Relaxed structures from a DFT study of Ni(PF3)4 adsorbed on Al/Ni-terminated NiAl(110)

They can include metastable forms and reference structures, such as a clean host or a free molecule. Learned potentials proposed many of the starting structures, and made any amorphous part.

A slab (Al56F12Ni57P4), relaxed in rev-vdW-DF2 with the first 56 atoms held:
129
Lattice="14.112 0 0 -4.704 11.6418 0 0 0 27.5" pbc="T T F"
Ni 0 0 6
Ni 7.056 0 6
Al 4.704 0.832 6
Al 11.76 0.832 6
Ni 2.352 1.663 6
Ni 9.408 1.663 6
Al 0 2.495 6
Al 7.056 2.495 6
Ni 4.704 3.326 6
Ni 11.76 3.326 6
Al 2.352 4.158 6
Al 9.408 4.158 6
Ni 0 4.989 6
Ni 7.056 4.989 6
Al -2.352 5.821 6
Al 4.704 5.821 6
Ni 2.352 6.652 6
Ni 9.408 6.652 6
Al 0 7.484 6
Al 7.056 7.484 6
Ni -2.352 8.316 6
Ni 4.704 8.316 6
Al 2.352 9.147 6
Al 9.408 9.147 6
Ni 0 9.979 6
Ni 7.056 9.979 6
Al -2.352 10.81 6
Al 4.704 10.81 6
Ni 3.528 0 8.037
Ni 10.584 0 8.037
Al 1.176 0.832 8.037
Al 8.232 0.832 8.037
Ni 5.88 1.663 8.037
Ni 12.936 1.663 8.037
Al 3.528 2.495 8.037
Al 10.584 2.495 8.037
Ni 1.176 3.326 8.037
Ni 8.232 3.326 8.037
Al -1.176 4.158 8.037
Al 5.88 4.158 8.037
Ni 3.528 4.989 8.037
Ni 10.584 4.989 8.037
Al 1.176 5.821 8.037
Al 8.232 5.821 8.037
Ni -1.176 6.652 8.037
Ni 5.88 6.652 8.037
Al 3.528 7.484 8.037
Al 10.584 7.484 8.037
Ni 1.176 8.316 8.037
Ni 8.232 8.316 8.037
Al -1.176 9.147 8.037
Al 5.88 9.147 8.037
Ni -3.528 9.979 8.037
Ni 3.528 9.979 8.037
Al 1.176 10.81 8.037
Al 8.232 10.81 8.037
Ni 0 0.001 10.042
Ni 7.056 0 10.042
Ni 2.352 1.663 10.043
Ni 9.408 1.664 10.042
Ni 4.704 3.326 10.043
Ni 11.759 3.327 10.041
Ni 0 4.99 10.042
Ni 7.055 4.989 10.042
Ni 2.352 6.653 10.043
Ni 9.407 6.653 10.039
Ni -2.351 8.316 10.042
Ni 4.703 8.316 10.043
Ni 0 9.979 10.043
Ni 7.055 9.98 10.042
Al 4.704 0.832 10.074
Al 11.76 0.831 10.073
Al 0 2.495 10.073
Al 7.056 2.494 10.074
Al 2.352 4.158 10.074
Al 9.409 4.159 10.073
Al -2.353 5.821 10.074
Al 4.703 5.821 10.073
Al 0 7.484 10.074
Al 7.055 7.484 10.073
Al 2.352 9.147 10.074
Al 9.408 9.149 10.073
Al -2.352 10.811 10.073
Al 4.703 10.81 10.074
Ni 3.527 0 11.997
Ni 10.584 0.001 11.996
Ni 5.881 1.664 11.997
Ni 12.936 1.662 11.995
Ni 1.176 3.327 11.996
Ni 8.233 3.327 11.995
Ni 3.528 4.99 11.997
Ni 10.583 4.99 12.002
Ni -1.177 6.651 11.996
Ni 5.879 6.652 11.995
Ni 1.175 8.315 11.997
Ni 8.232 8.317 11.993
Ni -3.528 9.979 11.995
Ni 3.528 9.979 11.997
Al 1.175 0.832 12.2
Al 8.232 0.832 12.199
Al 3.528 2.495 12.2
Al 10.586 2.495 12.195
Al -1.177 4.156 12.194
Al 5.88 4.158 12.2
Al 1.176 5.821 12.199
Al 8.232 5.822 12.192
Al 3.528 7.484 12.2
Al 10.584 7.484 12.191
Al -1.176 9.147 12.201
Al 5.88 9.147 12.2
Al 1.176 10.81 12.199
Al 8.232 10.81 12.2
F -1.268 4.269 15.529
F 10.098 2.584 15.559
F 8.004 3.733 15.602
F -1.29 6.656 15.634
F 7.949 6.935 15.608
F 9.998 8.163 15.586
P 9.326 3.631 16.457
P -1.826 5.421 16.458
P 9.261 7.084 16.474
Ni 10.294 5.374 17.107
F -0.684 5.38 17.55
F 8.796 2.621 17.55
F 8.685 8.066 17.57
P 10.299 5.361 19.207
F 10.996 4.169 19.968
F 8.924 5.348 19.979
F 10.982 6.554 19.981

A slab (Al56F12Ni57P4), relaxed in rev-vdW-DF2 with the first 56 atoms held:
129
Lattice="14.112 0 0 -4.704 11.6418 0 0 0 27.5" pbc="T T F"
Ni 0 0 6
Ni 7.056 0 6
Al 4.704 0.832 6
Al 11.76 0.832 6
Ni 2.352 1.663 6
Ni 9.408 1.663 6
Al 0 2.495 6
Al 7.056 2.495 6
Ni 4.704 3.326 6
Ni 11.76 3.326 6
Al 2.352 4.158 6
Al 9.408 4.158 6
Ni 0 4.989 6
Ni 7.056 4.989 6
Al -2.352 5.821 6
Al 4.704 5.821 6
Ni 2.352 6.652 6
Ni 9.408 6.652 6
Al 0 7.484 6
Al 7.056 7.484 6
Ni -2.352 8.316 6
Ni 4.704 8.316 6
Al 2.352 9.147 6
Al 9.408 9.147 6
Ni 0 9.979 6
Ni 7.056 9.979 6
Al -2.352 10.81 6
Al 4.704 10.81 6
Ni 3.528 0 8.037
Ni 10.584 0 8.037
Al 1.176 0.832 8.037
Al 8.232 0.832 8.037
Ni 5.88 1.663 8.037
Ni 12.936 1.663 8.037
Al 3.528 2.495 8.037
Al 10.584 2.495 8.037
Ni 1.176 3.326 8.037
Ni 8.232 3.326 8.037
Al -1.176 4.158 8.037
Al 5.88 4.158 8.037
Ni 3.528 4.989 8.037
Ni 10.584 4.989 8.037
Al 1.176 5.821 8.037
Al 8.232 5.821 8.037
Ni -1.176 6.652 8.037
Ni 5.88 6.652 8.037
Al 3.528 7.484 8.037
Al 10.584 7.484 8.037
Ni 1.176 8.316 8.037
Ni 8.232 8.316 8.037
Al -1.176 9.147 8.037
Al 5.88 9.147 8.037
Ni -3.528 9.979 8.037
Ni 3.528 9.979 8.037
Al 1.176 10.81 8.037
Al 8.232 10.81 8.037
Ni 0 0.001 10.042
Ni 7.056 0 10.041
Ni 2.352 1.663 10.043
Ni 9.408 1.663 10.041
Ni 4.703 3.326 10.043
Ni 11.761 3.326 10.042
Ni 0 4.99 10.043
Ni 7.056 4.99 10.042
Ni 2.352 6.652 10.042
Ni 9.409 6.653 10.042
Ni -2.352 8.316 10.043
Ni 4.704 8.316 10.041
Ni 0 9.979 10.042
Ni 7.056 9.979 10.041
Al 4.703 0.831 10.073
Al 11.759 0.831 10.075
Al 0 2.495 10.073
Al 7.055 2.495 10.074
Al 2.352 4.158 10.075
Al 9.409 4.159 10.072
Al -2.352 5.821 10.075
Al 4.703 5.821 10.073
Al 0 7.484 10.074
Al 7.056 7.484 10.074
Al 2.352 9.147 10.075
Al 9.409 9.148 10.072
Al -2.352 10.81 10.075
Al 4.704 10.811 10.07
Ni 3.528 0 11.997
Ni 5.878 1.663 11.995
Ni 12.937 1.664 11.996
Ni 1.176 3.326 11.997
Ni 8.234 3.328 11.994
Ni 3.529 4.99 11.997
Ni 10.583 4.989 11.997
Ni -1.175 6.653 11.998
Ni 5.879 6.651 11.995
Ni 1.176 8.316 11.997
Ni 8.234 8.317 11.994
Ni -3.529 9.979 11.997
Ni 3.532 9.982 11.996
Ni 5.874 11.638 12
Al 1.176 0.831 12.201
Al 8.23 0.833 12.192
Al 3.528 2.495 12.2
Al 10.585 2.494 12.195
Al -1.177 4.158 12.201
Al 5.881 4.157 12.2
Al 1.177 5.822 12.201
Al 8.231 5.822 12.201
Al 3.528 7.485 12.198
Al 10.584 7.484 12.2
Al -1.176 9.148 12.201
Al 5.88 9.146 12.192
Al 1.177 10.81 12.199
Al 8.231 10.812 12.195
F 8.273 1.673 15.539
F 10.641 1.96 15.637
F 3.611 8.492 15.615
F 6.782 8.828 15.557
F 2.21 10.428 15.642
F 7.806 10.985 15.625
P 9.486 1.28 16.473
P 3.364 9.776 16.5
P 6.797 10.114 16.475
Ni 4.988 10.943 17.132
F 9.302 2.419 17.552
F 2.455 9.102 17.603
F 7.825 9.594 17.557
P 5.005 10.955 19.232
F 8.573 0.085 20.008
F 4.919 9.586 20.01
F 6.248 11.566 19.986

A slab (Al56F12Ni57P4), relaxed in rev-vdW-DF2 with the first 56 atoms held:
129
Lattice="14.112 0 0 -4.704 11.6418 0 0 0 27.5" pbc="T T F"
Ni 0 0 6
Ni 7.056 0 6
Al 4.704 0.832 6
Al 11.76 0.832 6
Ni 2.352 1.663 6
Ni 9.408 1.663 6
Al 0 2.495 6
Al 7.056 2.495 6
Ni 4.704 3.326 6
Ni 11.76 3.326 6
Al 2.352 4.158 6
Al 9.408 4.158 6
Ni 0 4.989 6
Ni 7.056 4.989 6
Al -2.352 5.821 6
Al 4.704 5.821 6
Ni 2.352 6.652 6
Ni 9.408 6.652 6
Al 0 7.484 6
Al 7.056 7.484 6
Ni -2.352 8.316 6
Ni 4.704 8.316 6
Al 2.352 9.147 6
Al 9.408 9.147 6
Ni 0 9.979 6
Ni 7.056 9.979 6
Al -2.352 10.81 6
Al 4.704 10.81 6
Ni 3.528 0 8.037
Ni 10.584 0 8.037
Al 1.176 0.832 8.037
Al 8.232 0.832 8.037
Ni 5.88 1.663 8.037
Ni 12.936 1.663 8.037
Al 3.528 2.495 8.037
Al 10.584 2.495 8.037
Ni 1.176 3.326 8.037
Ni 8.232 3.326 8.037
Al -1.176 4.158 8.037
Al 5.88 4.158 8.037
Ni 3.528 4.989 8.037
Ni 10.584 4.989 8.037
Al 1.176 5.821 8.037
Al 8.232 5.821 8.037
Ni -1.176 6.652 8.037
Ni 5.88 6.652 8.037
Al 3.528 7.484 8.037
Al 10.584 7.484 8.037
Ni 1.176 8.316 8.037
Ni 8.232 8.316 8.037
Al -1.176 9.147 8.037
Al 5.88 9.147 8.037
Ni -3.528 9.979 8.037
Ni 3.528 9.979 8.037
Al 1.176 10.81 8.037
Al 8.232 10.81 8.037
Ni -0.001 0.001 10.042
Ni 7.056 0 10.043
Ni 2.352 1.664 10.042
Ni 9.408 1.663 10.043
Ni 4.704 3.327 10.043
Ni 11.76 3.327 10.042
Ni 0 4.99 10.041
Ni 7.056 4.989 10.043
Ni 2.352 6.653 10.042
Ni 9.408 6.652 10.042
Ni -2.353 8.316 10.039
Ni 4.704 8.316 10.042
Ni 0.001 9.979 10.042
Ni 7.056 9.979 10.043
Al 4.705 0.832 10.073
Al 11.76 0.832 10.074
Al 0 2.494 10.073
Al 7.056 2.495 10.075
Al 2.353 4.158 10.073
Al 9.408 4.158 10.074
Al -2.351 5.822 10.074
Al 4.704 5.821 10.074
Al -0.001 7.484 10.073
Al 7.056 7.484 10.074
Al 2.352 9.147 10.074
Al 9.407 9.147 10.073
Al -2.352 10.812 10.073
Al 4.704 10.81 10.074
Ni 3.529 0.001 11.995
Ni 10.584 0 11.997
Ni 5.879 1.663 11.997
Ni 12.936 1.663 11.996
Ni 1.176 3.325 11.995
Ni 8.233 3.327 11.997
Ni 3.528 4.99 11.996
Ni 10.585 4.99 11.995
Ni -1.175 6.654 12.002
Ni 5.88 6.652 11.997
Ni 1.175 8.314 11.996
Ni 8.232 8.315 11.996
Ni -3.528 9.98 11.993
Ni 3.528 9.979 11.997
Al 1.176 0.832 12.2
Al 8.232 0.832 12.199
Al 3.528 2.495 12.2
Al 10.584 2.495 12.2
Al -1.174 4.158 12.195
Al 5.88 4.158 12.199
Al 1.175 5.819 12.195
Al 8.232 5.821 12.201
Al 3.529 7.484 12.198
Al 10.585 7.485 12.194
Al -1.176 9.147 12.19
Al 5.88 9.147 12.2
Al 1.176 10.81 12.2
Al 8.232 10.81 12.2
F 1.323 6.097 15.548
F -1.4 4.375 15.556
F 10.595 5.48 15.617
F 1.245 8.484 15.621
F 10.476 8.676 15.626
F -1.609 9.938 15.58
P 11.924 5.403 16.463
P 0.739 7.248 16.462
P -2.319 8.852 16.48
Ni -1.252 7.163 17.113
F 11.423 4.377 17.556
F 1.881 7.249 17.554
F -2.903 9.83 17.575
P -1.241 7.15 19.212
F -0.505 5.98 19.971
F -2.613 7.094 19.989
F -0.594 8.363 19.985

A slab (Al56F12Ni57P4), relaxed in rev-vdW-DF2 with the first 56 atoms held:
129
Lattice="14.112 0 0 -4.704 11.6418 0 0 0 27.5" pbc="T T F"
Ni 0 0 6
Ni 7.056 0 6
Al 4.704 0.832 6
Al 11.76 0.832 6
Ni 2.352 1.663 6
Ni 9.408 1.663 6
Al 0 2.495 6
Al 7.056 2.495 6
Ni 4.704 3.326 6
Ni 11.76 3.326 6
Al 2.352 4.158 6
Al 9.408 4.158 6
Ni 0 4.989 6
Ni 7.056 4.989 6
Al -2.352 5.821 6
Al 4.704 5.821 6
Ni 2.352 6.652 6
Ni 9.408 6.652 6
Al 0 7.484 6
Al 7.056 7.484 6
Ni -2.352 8.316 6
Ni 4.704 8.316 6
Al 2.352 9.147 6
Al 9.408 9.147 6
Ni 0 9.979 6
Ni 7.056 9.979 6
Al -2.352 10.81 6
Al 4.704 10.81 6
Ni 3.528 0 8.037
Ni 10.584 0 8.037
Al 1.176 0.832 8.037
Al 8.232 0.832 8.037
Ni 5.88 1.663 8.037
Ni 12.936 1.663 8.037
Al 3.528 2.495 8.037
Al 10.584 2.495 8.037
Ni 1.176 3.326 8.037
Ni 8.232 3.326 8.037
Al -1.176 4.158 8.037
Al 5.88 4.158 8.037
Ni 3.528 4.989 8.037
Ni 10.584 4.989 8.037
Al 1.176 5.821 8.037
Al 8.232 5.821 8.037
Ni -1.176 6.652 8.037
Ni 5.88 6.652 8.037
Al 3.528 7.484 8.037
Al 10.584 7.484 8.037
Ni 1.176 8.316 8.037
Ni 8.232 8.316 8.037
Al -1.176 9.147 8.037
Al 5.88 9.147 8.037
Ni -3.528 9.979 8.037
Ni 3.528 9.979 8.037
Al 1.176 10.81 8.037
Al 8.232 10.81 8.037
Ni 0 0 10.042
Ni 7.056 0 10.04
Ni 2.352 1.663 10.042
Ni 9.408 1.664 10.042
Ni 4.704 3.326 10.04
Ni 11.759 3.326 10.043
Ni -0.001 4.989 10.043
Ni 7.056 4.989 10.042
Ni 2.352 6.652 10.042
Ni 9.408 6.653 10.043
Ni -2.352 8.316 10.043
Ni 4.705 8.315 10.041
Ni -0.001 9.979 10.042
Ni 7.056 9.979 10.043
Al 4.705 0.832 10.073
Al 11.76 0.832 10.073
Al -0.001 2.494 10.073
Al 7.055 2.494 10.074
Al 2.351 4.158 10.073
Al 9.408 4.158 10.074
Al -2.353 5.821 10.074
Al 4.704 5.822 10.073
Al -0.001 7.484 10.074
Al 7.056 7.484 10.074
Al 2.352 9.146 10.073
Al 9.408 9.147 10.074
Al -2.352 10.81 10.074
Al 4.705 10.81 10.073
Ni 3.529 0.002 11.996
Ni 10.584 0.001 11.995
Ni 5.88 1.663 12.002
Ni 12.935 1.663 11.997
Ni 1.175 3.326 11.995
Ni 8.23 3.326 11.997
Ni 3.527 4.991 11.994
Ni 10.583 4.989 11.997
Ni -1.176 6.653 11.997
Ni 5.88 6.653 11.996
Ni 1.175 8.316 11.995
Ni 8.231 8.316 11.997
Ni -3.527 9.979 11.997
Ni 3.528 9.978 11.993
Al 1.175 0.832 12.198
Al 8.231 0.832 12.193
Al 3.528 2.497 12.193
Al 10.583 2.495 12.201
Al -1.177 4.158 12.199
Al 5.877 4.158 12.193
Al 1.176 5.821 12.2
Al 8.232 5.821 12.199
Al 3.528 7.485 12.201
Al 10.584 7.484 12.199
Al -1.176 9.148 12.201
Al 5.879 9.148 12.2
Al 1.176 10.811 12.192
Al 8.232 10.81 12.2
F 3.353 2.27 15.522
F 5.944 4.176 15.514
F 8.457 0.084 15.588
F 1.833 10.304 15.585
F 8.146 3.266 15.667
F -1.119 11.538 15.65
P 4.007 1.18 16.463
P 6.787 3.236 16.466
P 2.47 11.449 16.468
Ni 5.987 1.409 17.113
F 2.864 1.131 17.553
F 7.154 4.319 17.558
F 3.151 10.527 17.555
P 5.982 1.414 19.212
F 5.562 0.103 19.984
F 7.325 1.709 19.984
F 5.053 2.433 19.978
